Relaxed surfaces of BaNi3P7 (R3m)

Miller indices refer to the conventional cell with roughly a = 6.7 Å, c = 16.2 Å. A slab's termination, or an adsorbate's site, needn't be the most stable one. Unless it was free, the lattice is the bulk crystal's, which may come from another functional.

A (01-12) slab (6 Ba, 18 Ni and 42 P atoms), relaxed in r2SCAN with the first 22 atoms held:
66
Lattice="6.6129 0 0 0.0293 13.4622 0 0 0 28.7306" pbc="T T F"
P 1.333 0.002 12.612
P 1.348 6.733 12.612
P 4.725 0.013 12.709
P 6.355 1.607 12.665
P 6.367 5.135 12.664
P 4.74 6.744 12.709
P 6.369 8.338 12.665
P 6.382 11.866 12.664
Ni 6.617 3.371 13.731
Ni 6.631 10.102 13.731
Ni 3.005 0.007 13.948
Ni 3.02 6.738 13.948
P 3.154 1.796 15.114
P 1.538 3.379 15.132
Ni 4.746 3.375 15.087
P 3.158 4.95 15.117
P 3.168 8.527 15.114
P 1.552 10.11 15.132
Ni 4.76 10.106 15.087
P 3.173 11.681 15.117
Ba 0 0.006 16.119
Ba 0.015 6.737 16.119
P 2.964 4.512 7.923
P 2.979 11.243 7.924
P 1.326 3.142 8.142
P 1.341 9.873 8.144
P 4.305 2.925 8.44
P 4.32 9.655 8.442
P 2.628 1.64 9.04
Ni 3.268 6.332 9.015
P 2.643 8.371 9.041
Ni 3.282 13.064 9.015
Ni 6.178 3.334 9.361
Ni 6.192 10.066 9.362
Ni 1.434 0.183 10.393
P 6.309 1.532 10.431
P 6.552 5.179 10.366
P 4.806 6.597 10.383
Ni 1.448 6.914 10.394
P 6.323 8.263 10.431
P 6.567 11.911 10.366
P 4.821 13.329 10.383
Ba 2.851 3.832 11.3
Ba 2.865 10.563 11.3
P 5.286 2.796 17.094
P 5.3 9.527 17.095
P 3.603 1.522 17.31
P 2.819 5.203 17.325
P 3.617 8.254 17.31
P 2.834 11.933 17.325
P 1.641 3.423 17.4
P 1.656 10.154 17.4
Ni 3.748 6.556 18.592
Ni 3.764 13.287 18.593
Ni 0.121 2.839 18.716
Ni 1.023 5.407 18.678
Ni 0.136 9.57 18.716
Ni 1.038 12.137 18.678
P 0.651 0.782 19.427
P 0.665 7.513 19.427
P 5.585 6.224 19.633
P 5.601 12.955 19.633
Ba 3.525 3.274 19.942
Ba 3.54 10.005 19.942
P 6.577 4.368 20.362
P 6.592 11.099 20.362

A (01-12) slab (6 Ba, 18 Ni and 42 P atoms, net moment 0.8 μB), relaxed in r2SCAN with the first 24 atoms held:
66
Lattice="6.6129 0 0 0.0293 13.4622 0 0 0 29.9349" pbc="T T F"
Ba 3.207 3.359 12.612
Ba 3.222 10.09 12.612
P 1.333 0.002 13.816
P 1.348 6.733 13.816
P 4.725 0.013 13.913
P 6.355 1.607 13.87
P 6.367 5.135 13.868
P 4.74 6.744 13.913
P 6.369 8.338 13.87
P 6.382 11.866 13.868
Ni 6.617 3.371 14.936
Ni 6.631 10.102 14.936
Ni 3.005 0.007 15.152
Ni 3.02 6.738 15.152
P 3.154 1.796 16.318
P 1.538 3.379 16.336
Ni 4.746 3.375 16.291
P 3.158 4.95 16.321
P 3.168 8.527 16.318
P 1.552 10.11 16.336
Ni 4.76 10.106 16.291
P 3.173 11.681 16.321
Ba 0 0.006 17.323
Ba 0.015 6.737 17.323
Ba 6.638 13.347 8.805
P 3.085 4.346 9.03
P 3.011 11.114 9.027
P 1.346 9.732 9.215
P 1.435 3.012 9.405
P 4.424 2.718 9.507
P 4.359 9.509 9.553
P 2.667 8.206 10.105
P 2.732 1.456 10.231
Ni 3.284 6.149 10.229
Ni 3.332 12.859 10.218
Ni 6.243 3.207 10.548
Ni 6.226 9.952 10.494
Ni 1.503 0.055 11.608
P 6.601 5.079 11.58
P 4.825 6.5 11.596
Ni 1.497 6.829 11.592
P 6.371 8.175 11.628
P 0.041 11.733 11.617
P 4.862 13.191 11.599
P 6.383 1.434 11.66
P 5.145 10.671 18.331
P 5.004 3.273 18.546
P 2.65 8.141 18.54
P 3.396 1.758 18.58
P 3.458 4.936 18.585
P 1.639 10.093 18.625
P 3.22 11.746 18.614
P 1.821 3.361 18.653
Ni 3.889 6.722 19.546
Ni 3.447 0.013 19.75
Ni 0.119 3.191 19.791
Ni 6.602 10.307 19.898
Ni 1.479 6.856 19.95
Ni 1.202 12.588 20.106
P 0.513 1.155 20.546
P 5.754 6.724 20.562
P 5.419 13.408 20.717
P 0.526 5.09 20.806
P 0.404 8.443 21.043
Ba 3.71 9.64 21.244
P 6.439 11.704 21.592

A (02-21) slab (8 Ba, 24 Ni and 56 P atoms), relaxed in r2SCAN with the first 34 atoms held:
88
Lattice="11.3966 0 0 3.986 12.8586 0 0 0 26.8372" pbc="T T F"
P 5.501 5.366 11.475
P 7.494 11.795 11.475
Ni 3.505 5.975 11.847
Ni 5.497 12.404 11.847
P 5.399 0.023 12.14
P 6.448 3.392 12.141
P 7.392 6.452 12.14
P 8.441 9.821 12.141
P 12.146 3.309 12.277
P 14.139 9.738 12.277
Ba 9.421 0.619 12.504
Ba 11.414 7.048 12.504
P 8.313 4.49 12.782
P 10.306 10.919 12.782
P 1.684 1.366 12.961
P 2.614 4.379 12.963
P 3.677 7.795 12.961
P 4.607 10.809 12.963
Ni 5.703 1.776 13.213
Ni 7.696 8.206 13.213
Ni 3.531 2.45 13.625
Ni 5.524 8.879 13.625
P 11.199 3.615 14.337
P 13.192 10.044 14.337
Ni 9.203 4.223 14.71
Ni 11.196 10.653 14.71
P 0.75 1.641 15.003
P 1.693 4.701 15.002
P 2.743 8.07 15.003
P 3.686 11.13 15.002
P 6.448 1.557 15.139
P 8.441 7.987 15.139
Ba 5.715 5.297 15.366
Ba 7.708 11.726 15.366
P 9.268 0.733 8.784
P 11.261 7.162 8.784
P 6.499 5.05 8.88
P 8.492 11.48 8.88
P 11.183 1.719 9.156
P 13.176 8.149 9.156
Ni 7.318 1.312 9.281
Ni 9.311 7.741 9.281
P 11.955 5.301 9.549
P 13.948 11.73 9.549
Ni 4.574 5.578 9.661
Ni 6.567 12.007 9.661
P 2.493 6.235 9.91
P 4.486 12.664 9.91
P 7.339 3.26 10.007
P 8.159 6.158 9.984
P 9.332 9.689 10.007
P 10.152 12.588 9.984
Ba 3.658 2.4 10.195
Ba 5.651 8.829 10.195
Ni 11.366 3.478 10.382
Ni 13.359 9.908 10.381
Ni 9.191 4.289 10.716
Ni 11.184 10.718 10.716
P 2.575 2.764 15.689
P 4.568 9.193 15.689
P 8.231 2.716 15.86
P 9.21 5.933 15.928
P 10.224 9.146 15.86
P 11.203 12.362 15.928
Ni 0.011 0.033 16.066
Ni 2.004 6.462 16.066
Ni 9.004 0.669 16.204
Ni 10.997 7.098 16.204
P 5.704 1.883 17.276
P 7.697 8.312 17.276
Ni 3.698 2.434 17.442
Ni 5.691 8.863 17.442
P 3.289 6.062 17.699
P 5.282 12.491 17.699
Ba 10.796 2.744 17.893
P 7.342 3.225 17.877
P 8.183 6.215 17.911
Ba 12.789 9.173 17.893
P 9.335 9.654 17.876
P 10.176 12.644 17.911
P 10.39 6.038 18.005
P 12.384 12.467 18.005
Ni 6.332 5.146 18.298
Ni 8.325 11.575 18.298
P 3.094 0.587 18.357
P 4.268 4.279 18.404
P 5.088 7.016 18.357
P 6.261 10.708 18.404

A (11-23) slab (8 Ba, 24 Ni and 56 P atoms, net moment 2.3 μB), relaxed in r2SCAN with the first 34 atoms held:
88
Lattice="11.5973 0 0 3.6244 12.7194 0 0 0 27.174" pbc="T T F"
Ni 5.723 5.241 11.669
Ni 7.535 11.601 11.669
P 1.967 4.93 12.077
P 3.779 11.289 12.077
P 1.086 1.653 12.161
P 2.898 8.013 12.161
P 6.798 1.655 12.257
P 8.61 8.015 12.257
Ba 9.624 4.118 12.411
Ba 11.436 10.478 12.411
P 10.817 0.493 12.8
P 12.629 6.853 12.8
Ni 4.978 0.523 12.896
P 5.879 3.602 12.935
Ni 6.79 6.883 12.896
P 7.691 9.962 12.935
Ni 2.056 3.166 13.286
Ni 3.868 9.525 13.286
P 4.049 2.443 13.587
P 5.861 8.803 13.587
P 7.746 1.381 14.291
P 9.558 7.741 14.291
Ni 9.645 0.568 14.513
Ni 11.457 6.927 14.513
P 5.888 0.256 14.921
P 7.701 6.616 14.921
P 6.82 3.339 15.004
P 8.632 9.699 15.004
P 12.532 3.341 15.101
P 14.344 9.701 15.101
Ba 3.761 5.804 15.255
Ba 5.573 12.164 15.255
P 4.954 2.179 15.643
P 6.766 8.539 15.643
P 7.406 12.041 8.198
P 10.044 4.579 9.004
P 11.639 10.869 9.012
P 5.458 12.689 8.989
P 3.838 7.043 9.2
P 8.781 6.36 9.344
P 7.019 0.004 9.421
P 9.856 9.741 9.41
P 8.257 3.39 9.522
Ba 6.255 9.23 9.631
Ni 13.55 10.475 9.783
P 8.738 11.63 9.909
Ba 3.834 2.256 10.036
P 13.924 8.446 10.049
Ni 3.689 11.934 10.045
Ni 2.004 6.222 10.07
P 7.259 5.14 10.247
P 11.781 2.466 10.383
Ni 11.763 4.634 10.41
Ni 8.072 1.5 10.525
Ni 9.756 7.909 10.498
P 10.174 0.845 10.58
P 11.595 6.817 10.782
P 5.628 12.406 11.234
P 3.885 6.156 11.284
P 13.234 11.588 15.705
P 11.655 5.319 15.844
Ni 10.728 2.374 15.915
Ni 9.576 11.179 16.103
Ni 7.641 4.816 16.201
P 11.546 10.185 16.205
P 9.741 4.257 16.542
Ni 12.946 8.429 16.562
P 1.997 3.01 17.107
Ni 5.367 8.242 17.222
P 4.047 10.004 17.173
Ni 4.122 2.734 17.441
P 11.963 1.545 17.524
P 5.718 4.379 17.63
P 12.728 6.256 17.577
Ba 9.742 7.605 17.586
P 8.073 11.532 17.637
Ni 6.09 10.611 17.775
Ba 7.243 1.268 17.894
Ni 2.804 4.791 17.915
Ni 3.118 7.133 17.888
P 13.422 12.066 17.861
Ni 4.051 12.177 18.044
P 10.142 2.72 18.072
P 5.048 6.302 18.199
P 12.321 10.13 18.337
P 4.015 0.763 18.491
P 2.645 9.067 18.513
P 5.907 12.291 19.117

A (12-32) slab (10 Ba, 30 Ni and 70 P atoms, net moment 0.3 μB), relaxed in r2SCAN with the first 42 atoms held:
110
Lattice="11.5973 0 0 3.4949 17.0669 0 0 0 26.3959" pbc="T T F"
Ni 2.056 3.773 11.162
Ni 9.602 12.306 11.162
P 10.817 1.091 11.594
P 7.701 7.57 11.553
P 6.766 9.624 11.594
P 3.649 16.104 11.553
Ni 4.978 1.151 11.674
P 4.049 3.192 11.686
Ni 12.524 9.685 11.674
P 11.595 11.725 11.686
Ba 3.761 6.917 12.138
Ba 11.307 15.45 12.138
P 7.746 2.425 12.704
P 6.82 4.509 12.724
P 3.694 10.959 12.704
P 2.769 13.042 12.724
P 0.935 4.543 12.814
P 11.612 6.604 12.804
P 8.481 13.077 12.814
P 7.561 15.138 12.804
Ni 9.645 1.732 13.184
Ni 5.593 10.265 13.184
Ni 7.79 6.31 13.281
Ni 3.738 14.843 13.281
P 5.888 1.574 13.673
P 4.954 3.628 13.713
P 13.435 10.108 13.673
P 12.5 12.162 13.713
Ni 10.712 3.688 13.793
P 9.783 5.729 13.805
Ni 6.66 12.222 13.793
P 5.731 14.262 13.805
Ba 1.949 0.92 14.258
Ba 9.495 9.454 14.258
P 1.882 4.962 14.823
P 12.554 7.046 14.843
P 9.428 13.496 14.823
P 8.503 15.579 14.843
P 9.8 0.608 14.923
P 6.668 7.08 14.933
P 5.749 9.142 14.923
P 14.214 15.614 14.933
P 10.658 13.92 7.639
P 10.303 16.138 7.753
P 2.478 7.902 8.003
P 9.544 8.739 8.06
P 7.799 10.077 8.423
P 11.43 1.375 8.516
P 4.042 6.421 8.669
Ba 12.314 10.833 8.696
P 4.147 16.31 8.791
Ni 11.98 14.498 9.237
Ni 7.932 7.983 9.369
P 12.766 6.949 9.534
Ni 3.872 8.68 9.491
Ni 7.658 0.027 9.591
P 2.388 5.227 9.605
P 5.936 8.945 9.648
P 9.151 15.882 9.631
P 9.768 0.359 9.677
P 9.834 13.796 9.655
Ni 14.083 15.397 9.864
Ni 5.854 6.736 10.018
P 12.017 2.439 10.35
P 9.833 8.687 10.267
P 13.405 13.324 10.396
P 8.599 10.57 10.494
Ba 5.104 13.113 10.512
P 5.516 16.543 10.493
Ba 9.418 4.611 10.572
P 6.923 1.636 10.797
P 5.748 4.636 10.825
P 2.919 10.015 10.835
Ni 11.487 7.664 11.023
Ni 7.515 16.143 10.989
Ni 3.843 4.38 15.304
Ni 11.365 12.875 15.282
Ni 5.993 0.275 15.353
Ni 13.307 8.955 15.461
P 7.837 12.149 15.644
P 11.72 3.93 15.71
P 6.581 15.067 15.853
P 11.485 16.765 15.876
P 10.26 5.645 16.009
Ba 3.498 12.347 15.957
Ni 12.547 14.832 16.035
P 3.755 8.992 16.167
Ni 11.17 7.669 16.268
Ba 6.917 3.26 16.424
P 4.36 0.783 16.624
P 10.664 11.487 16.75
Ni 5.285 6.183 16.752
Ni 5.92 16.865 16.829
P 10.9 1.2 16.862
P 6.8 9.459 16.934
Ni 8.661 10.589 16.916
P 3.747 16.327 16.894
P 11.919 9.739 17.03
P 7.163 7.218 17.069
Ni 3.303 2.426 17.211
Ni 0.886 2.646 17.157
P 4.009 4.494 17.444
Ni 9.198 6.853 17.355
P 4.182 7.728 17.843
P 9.894 8.843 17.756
P 13.82 14.833 17.831
P 11.87 15.83 17.9
P 4.919 9.806 18.048
P 2.209 3.84 18.511
Ba 12.804 6.825 18.521
